Relaxed crystal structures

Ca5CAs2 (R-3m), relaxed in r2SCAN:
{"group": "R-3m", "cell": {"a": 4.663, "c": 30.51}, "sites": [["Ca", "3a", 0, 0, 0], ["Ca", "6c", 0, 0, 0.1421], ["Ca", "6c", 0, 0, 0.4172], ["C", "3b", 0, 0, 0.5], ["As", "6c", 0, 0, 0.2765]]}

Ca5CAs2 (Pbam), relaxed in r2SCAN:
{"group": "Pbam", "cell": {"a": 7.698, "b": 11.868, "c": 4.201}, "sites": [["Ca", "2a", 0, 0, 0], ["Ca", "4g", 0.1513, 0.3095, 0], ["Ca", "4h", 0.1626, 0.5751, 0.5], ["C", "2c", 0, 0.5, 0], ["As", "4h", 0.049, 0.829, 0.5]]}

Ca5SiAs2 (Pnma), no spin, relaxed in r2SCAN:
{"group": "Pnma", "cell": {"a": 12.692, "b": 8.963, "c": 7.717}, "sites": [["As", "8d", 0.1719, 1.0021, 0.0249], ["Si", "4c", 0.0041, 0.25, 0.5505], ["Ca", "8d", 0.3997, 0.023, 0.1563], ["Ca", "4c", 0.1906, 0.25, 0.3236], ["Ca", "4c", 0.4996, 0.25, 0.5435], ["Ca", "4c", 0.2826, 0.25, 0.8036]]}

Ca5CAs2 (P21/c), relaxed in r2SCAN:
{"group": "P2_1/c", "cell": {"a": 12.012, "b": 7.13, "c": 9.68, "beta": 101.09}, "sites": [["C", "4e", 0.3598, 0.2679, 0.2169], ["Ca", "4e", 0.1931, 0.4674, 0.1417], ["Ca", "4e", 0.2339, 1.0043, 0.2226], ["Ca", "4e", 0.4583, 0.5929, 0.2104], ["Ca", "4e", 0.3479, 0.3273, 0.4657], ["Ca", "4e", 0.0596, 0.6772, 0.3921], ["As", "4e", 0.3026, 0.7386, 0.4585], ["As", "4e", 0.0698, 0.2569, 0.3865]]}

Ca5CAs2 (P212121), relaxed in r2SCAN:
{"group": "P2_12_12_1", "cell": {"a": 6.924, "b": 6.979, "c": 34.623}, "sites": [["C", "4a", -0.0004, -0.0014, 0.0001], ["C", "4a", 0.008, 0.0179, 0.1414], ["Ca", "4a", 0.3031, 0.1948, -0.0138], ["Ca", "4a", 0.6974, 0.8061, 0.0143], ["Ca", "4a", 0.088, 0.9906, 0.0712], ["Ca", "4a", 0.909, 0.0152, -0.0658], ["Ca", "4a", 0.2734, 0.2229, 0.1531], ["Ca", "4a", 0.7375, 0.8113, 0.1316], ["Ca", "4a", 0.7065, 0.7549, -0.1533], ["Ca", "4a", 0.301, 0.2116, -0.1315], ["Ca", "4a", 0.9277, 0.0421, 0.2147], ["Ca", "4a", 0.0893, 0.9372, -0.2237], ["As", "4a", 0.9895, 0.5618, 0.0718], ["As", "4a", 0.0167, 0.4274, -0.0724], ["As", "4a", -0.0161, 0.4838, 0.2009], ["As", "4a", 1.0109, 0.5362, -0.1992]]}

Ca5CAs2 (P21/m), relaxed in r2SCAN:
{"group": "P2_1/m", "cell": {"a": 4.585, "b": 4.584, "c": 78.579, "beta": 87.97}, "sites": [["C", "4f", 0.0262, 0.0957, 0.026], ["C", "4f", 0.2538, 0.5969, 0.0195], ["Ca", "2e", 0.2496, 0.25, -0.0065], ["Ca", "2e", 0.5331, 0.25, 0.0363], ["Ca", "2e", 0.0281, 0.75, 0.0518], ["Ca", "2e", 0.5064, 0.25, 0.0839], ["Ca", "2e", 0.9876, 0.75, 0.1118], ["As", "2e", 0.4797, 0.25, 0.1214], ["Ca", "2e", 0.464, 0.75, 0.1481], ["Ca", "2e", 0.9639, 0.25, 0.1481], ["As", "2e", 0.4476, 0.25, 0.1751], ["Ca", "2e", 0.9421, 0.75, 0.1843], ["Ca", "2e", 0.4249, 0.25, 0.2126], ["As", "2e", 0.9193, 0.75, 0.2218], ["Ca", "2e", 0.4029, 0.75, 0.2487], ["Ca", "2e", 0.9029, 0.25, 0.2487], ["As", "2e", 0.8866, 0.75, 0.2756], ["Ca", "2e", 0.381, 0.25, 0.2848], ["Ca", "2e", 0.8637, 0.75, 0.3131], ["As", "2e", 0.3581, 0.25, 0.3223], ["Ca", "2e", 0.3418, 0.75, 0.3492], ["Ca", "2e", 0.8418, 0.25, 0.3492], ["As", "2e", 0.3254, 0.25, 0.3761], ["Ca", "2e", 0.8198, 0.75, 0.3853], ["Ca", "2e", 0.3026, 0.25, 0.4136], ["As", "2e", 0.797, 0.75, 0.4228], ["Ca", "2e", 0.2806, 0.75, 0.4497], ["Ca", "2e", 0.7806, 0.25, 0.4497], ["As", "2e", 0.7642, 0.75, 0.4767], ["Ca", "2e", 0.2586, 0.25, 0.4858]]}

Ca5CAs2 (P-62m), relaxed in r2SCAN:
{"group": "P-62m", "cell": {"a": 8.278, "c": 33.499}, "sites": [["Ca", "3f", 0.2486, 0, 0], ["C", "3f", 0.6214, 0, 0], ["C", "6i", 0.6332, 0, 0.0396], ["Ca", "4h", "1/3", "2/3", 0.0663], ["Ca", "6i", 0.7359, 0, 0.1078], ["As", "6i", 0.3838, 0, 0.1284], ["Ca", "4h", "1/3", "2/3", 0.1747], ["Ca", "6i", 0.2535, 0, 0.2166], ["As", "6i", 0.6087, 0, 0.2345], ["Ca", "4h", "1/3", "2/3", 0.2808], ["Ca", "6i", 0.748, 0, 0.3243], ["As", "6i", 0.3947, 0, 0.3419], ["Ca", "4h", "1/3", "2/3", 0.3851], ["Ca", "6i", 0.2577, 0, 0.433], ["Ca", "2d", "1/3", "2/3", 0.5]]}

Ca5CAs2 (Cmcm), relaxed in r2SCAN:
{"group": "Cmcm", "cell": {"a": 4.19, "b": 13.191, "c": 56.112}, "sites": [["Ca", "8f", 0, 0.6483, 0.0152], ["Ca", "8f", 0, 0.9021, 0.0517], ["Ca", "8f", 0, 0.198, 0.082], ["Ca", "8f", 0, 0.4525, 0.1183], ["Ca", "8f", 0, 0.7471, 0.1484], ["Ca", "8f", 0, 0.9953, 0.1874], ["Ca", "8f", 0, 0.2992, 0.2145], ["Ca", "4c", 0, 0.5263, 0.25], ["As", "8f", 0, 0.2752, 0.0334], ["As", "8f", 0, 0.8252, 0.1002], ["As", "8f", 0, 0.3744, 0.1668], ["C", "8f", 0, 0.9111, 0.2264], ["C", "4c", 0, 0.9036, 0.25]]}

Ca5CAs2 (C2/m), relaxed in r2SCAN:
{"group": "C2/m", "cell": {"a": 157.834, "b": 4.59, "c": 4.568, "beta": 90.34}, "sites": [["Ca", "2b", 0, 0.5, 0], ["Ca", "2c", 0, 0, 0.5], ["As", "4i", 0.0134, 0.5, 0.5028], ["Ca", "4i", 0.0179, 0, 0.0037], ["Ca", "4i", 0.032, 0.5, 0.5066], ["As", "4i", 0.0366, 0, 0.0075], ["Ca", "4i", 0.05, 0.5, 0.0102], ["Ca", "4i", 0.05, 0, 0.5102], ["As", "4i", 0.0634, 0, 0.013], ["Ca", "4i", 0.0679, 0.5, 0.5139], ["Ca", "4i", 0.082, 0, 0.0168], ["As", "4i", 0.0866, 0.5, 0.5178], ["Ca", "4i", 0.1, 0.5, 0.0205], ["Ca", "4i", 0.1, 0, 0.5205], ["As", "4i", 0.1135, 0.5, 0.5233], ["Ca", "4i", 0.118, 0, 0.0242], ["Ca", "4i", 0.1321, 0.5, 0.527], ["As", "4i", 0.1367, 0, 0.0279], ["Ca", "4i", 0.1501, 0.5, 0.0306], ["Ca", "4i", 0.1501, 0, 0.5307], ["As", "4i", 0.1635, 0, 0.0336], ["Ca", "4i", 0.1681, 0.5, 0.5339], ["Ca", "4i", 0.182, 0, 0.0362], ["As", "4i", 0.1868, 0.5, 0.542], ["Ca", "4i", 0.1987, 0.5, 0.0461], ["Ca", "4i", 0.2041, 0, 0.5433], ["C", "8j", 0.2103, 0.1563, 0.0252], ["C", "8j", 0.2136, 0.3417, 0.2561], ["Ca", "4i", 0.219, 0.5, 0.7374], ["Ca", "4i", 0.2264, 0, 0.2429], ["Ca", "4i", 0.2429, 0.5, 0.7481]]}

Ca5CAs2 (P21/c), relaxed in r2SCAN:
{"group": "P2_1/c", "cell": {"a": 8.781, "b": 11.668, "c": 7.855, "beta": 86.73}, "sites": [["As", "4e", 0.2539, 0.1686, 0.5775], ["As", "4e", 0.7514, 0.1732, 0.5604], ["Ca", "4e", 0.2609, 0.4166, 0.7018], ["Ca", "4e", 0.7735, 0.4278, 0.6826], ["Ca", "4e", 0.0049, 0.1925, 0.8636], ["Ca", "4e", 0.489, 0.7955, 0.1478], ["Ca", "2c", 0, 0.5, 0], ["Ca", "2d", 0.5, 0.5, 0], ["C", "4e", 0.0533, 0.0155, 0.0552]]}

Ca5CAs2 (P21/c), relaxed in r2SCAN+rVV10:
{"group": "P2_1/c", "cell": {"a": 8.758, "b": 11.615, "c": 7.809, "beta": 86.75}, "sites": [["As", "4e", 0.2539, 0.1686, 0.5788], ["As", "4e", 0.7513, 0.1729, 0.5621], ["Ca", "4e", 0.2617, 0.4173, 0.7028], ["Ca", "4e", 0.7729, 0.4282, 0.683], ["Ca", "4e", 0.0045, 0.1933, 0.8639], ["Ca", "4e", 0.4895, 0.796, 0.1463], ["Ca", "2c", 0, 0.5, 0], ["Ca", "2d", 0.5, 0.5, 0], ["C", "4e", 0.0531, 0.0154, 0.056]]}

Ca5CAs2 (P-1), relaxed in r2SCAN+rVV10:
{"group": "P-1", "cell": {"a": 4.388, "b": 11.54, "c": 7.882, "alpha": 90.99, "beta": 86.83, "gamma": 89.42}, "sites": [["C", "2i", 0.1021, 0.0153, 0.0541], ["Ca", "2i", 0.5457, 0.0751, 0.1933], ["Ca", "2i", 0.0148, 0.1988, 0.8659], ["Ca", "2i", 0.5205, 0.4177, 0.7057], ["Ca", "2i", 0.0135, 0.3056, 0.3662], ["Ca", "1b", 0, 0, 0.5], ["Ca", "1c", 0, 0.5, 0], ["As", "2i", 0.4995, 0.1719, 0.569], ["As", "2i", 0.5074, 0.3307, 0.0825]]}

Ca5CAs2 (Pmc21), relaxed in r2SCAN+rVV10:
{"group": "Pmc2_1", "cell": {"a": 8.765, "b": 7.965, "c": 11.461}, "sites": [["As", "4c", 0.249, 0.8262, 0.172], ["As", "4c", 0.2586, 0.6753, 0.8254], ["Ca", "4c", 0.2128, 0.9473, 0.4215], ["Ca", "4c", 0.2663, 0.5487, 0.577], ["Ca", "2a", 0, 0.1263, 0.1967], ["Ca", "2b", 0.5, 0.3833, 0.8011], ["Ca", "2a", 0, 0.2749, 0.5028], ["Ca", "2b", 0.5, 0.2333, 0.4967], ["Ca", "2a", 0, 0.5912, 0.2978], ["Ca", "2b", 0.5, 0.8973, 0.7014], ["C", "2a", 0, 0.4205, 0.0345], ["C", "2a", 0, 0.2617, 0.9979]]}

Ca5CAs2 (Pbam), relaxed in r2SCAN+rVV10:
{"group": "Pbam", "cell": {"a": 7.885, "b": 11.465, "c": 13.364}, "sites": [["Ca", "2a", 0, 0, 0], ["Ca", "4e", 0, 0, 0.334], ["Ca", "4g", 0.1543, 0.302, 0], ["Ca", "4h", 0.2089, 0.5808, 0.5], ["Ca", "8i", 0.1352, 0.301, 0.3359], ["Ca", "8i", 0.2065, 0.5819, 0.174], ["C", "2c", 0, 0.5, 0], ["C", "4g", 0.1645, 0.5275, 0], ["As", "4h", 0.0842, 0.8292, 0.5], ["As", "8i", 0.0684, 0.8242, 0.169]]}

Ca5CAs2 (P21/c), relaxed in r2SCAN+rVV10:
{"group": "P2_1/n", "cell": {"a": 9.223, "b": 11.485, "c": 13.312, "beta": 120.82}, "sites": [["C", "2a", 0, 0, 0], ["C", "4e", 0.1566, 0.0379, 0.0407], ["Ca", "4e", 0.201, 0.0784, 0.2374], ["Ca", "4e", 0.2058, 0.0824, 0.8805], ["Ca", "4e", 0.2102, 0.0809, 0.5695], ["Ca", "4e", 0.1313, 0.8012, 0.0468], ["Ca", "4e", 0.1524, 0.7913, 0.3892], ["Ca", "4e", 0.1383, 0.8047, 0.7123], ["Ca", "4e", 0.4698, -0.0044, 0.1553], ["Ca", "2c", 0.5, 0, 0.5], ["As", "4e", 0.0801, 0.3243, 0.1903], ["As", "4e", 0.072, 0.3311, 0.853], ["As", "4e", 0.0715, 0.3252, 0.5289]]}

Ca5CAs2 (P21/c), relaxed in r2SCAN:
{"group": "P2_1/n", "cell": {"a": 9.257, "b": 11.543, "c": 13.358, "beta": 120.74}, "sites": [["C", "2a", 0, 0, 0], ["C", "4e", 0.157, 0.0357, 0.0412], ["Ca", "4e", 0.2001, 0.0797, 0.2367], ["Ca", "4e", 0.2065, 0.0828, 0.8818], ["Ca", "4e", 0.211, 0.0826, 0.5706], ["Ca", "4e", 0.1329, 0.8015, 0.0477], ["Ca", "4e", 0.1516, 0.7931, 0.389], ["Ca", "4e", 0.1391, 0.8053, 0.712], ["Ca", "4e", 0.4697, -0.0043, 0.1553], ["Ca", "2c", 0.5, 0, 0.5], ["As", "4e", 0.0787, 0.3243, 0.1893], ["As", "4e", 0.0714, 0.3311, 0.8531], ["As", "4e", 0.0706, 0.3253, 0.5289]]}

Ca5CAs2 (P21), relaxed in r2SCAN:
{"group": "P2_1", "cell": {"a": 9.276, "b": 11.517, "c": 11.758, "beta": 102.34}, "sites": [["Ca", "2a", 0.0227, 0.003, 0.2418], ["Ca", "2a", 0.0079, 0.9171, 0.9684], ["Ca", "2a", 0.026, 0.5808, 0.4818], ["Ca", "2a", 0.0834, 0.8002, 0.6985], ["Ca", "2a", 0.1075, 0.7054, 0.1974], ["Ca", "2a", 0.2321, 0.3031, 0.6287], ["Ca", "2a", 0.2563, 0.196, 0.1333], ["Ca", "2a", 0.2917, 0.0813, 0.8452], ["Ca", "2a", 0.3111, 0.4204, 0.3485], ["Ca", "2a", 0.3313, 0, 0.583], ["Ca", "2a", 0.3401, 0.5789, 0.8025], ["Ca", "2a", 0.3556, 0.4963, 0.0742], ["Ca", "2a", 0.3755, 0.9179, 0.321], ["Ca", "2a", 0.4228, 0.6987, 0.5339], ["Ca", "2a", 0.4244, 0.7988, 0.0314], ["C", "2a", 0.218, 0.962, 0.1293], ["C", "2a", 0.3311, 0.9947, 0.0842], ["C", "2a", 0.4449, 0.0286, 0.0401], ["As", "2a", 0.1236, 0.6732, 0.9424], ["As", "2a", 0.1187, 0.8278, 0.438], ["As", "2a", 0.2068, 0.324, 0.8888], ["As", "2a", 0.2237, 0.1769, 0.3949], ["As", "2a", 0.4408, 0.823, 0.7702], ["As", "2a", 0.4544, 0.6711, 0.2713]]}
